Relaxed crystal structures

LiLuS2 (R-3m), relaxed in PBE:
{"group": "R-3m", "cell": {"a": 3.83, "c": 18.481}, "sites": [["Li", "3a", 0, 0, 0], ["Lu", "3b", 0, 0, 0.5], ["S", "6c", 0, 0, 0.249]]}

Li2HfS3 (C2/m), relaxed in PBE:
{"group": "C2/m", "cell": {"a": 6.393, "b": 11.069, "c": 6.441, "beta": 109.39}, "sites": [["Hf", "4g", 0, 0.1668, 0], ["Li", "2b", 0, 0.5, 0], ["Li", "2c", 0, 0, 0.5], ["Li", "4h", 0, 0.3325, 0.5], ["S", "4i", 0.2334, 0, 0.243], ["S", "8j", 0.2533, 0.3269, 0.2401]]}

Li2ZrS3 (C2/m), relaxed in PBE:
{"group": "C2/m", "cell": {"a": 6.424, "b": 11.119, "c": 6.444, "beta": 109.51}, "sites": [["Zr", "4g", 0, 0.1668, 0], ["Li", "2b", 0, 0.5, 0], ["Li", "2c", 0, 0, 0.5], ["Li", "4h", 0, 0.3326, 0.5], ["S", "4i", 0.2356, 0, 0.2448], ["S", "8j", 0.2531, 0.3276, 0.2415]]}
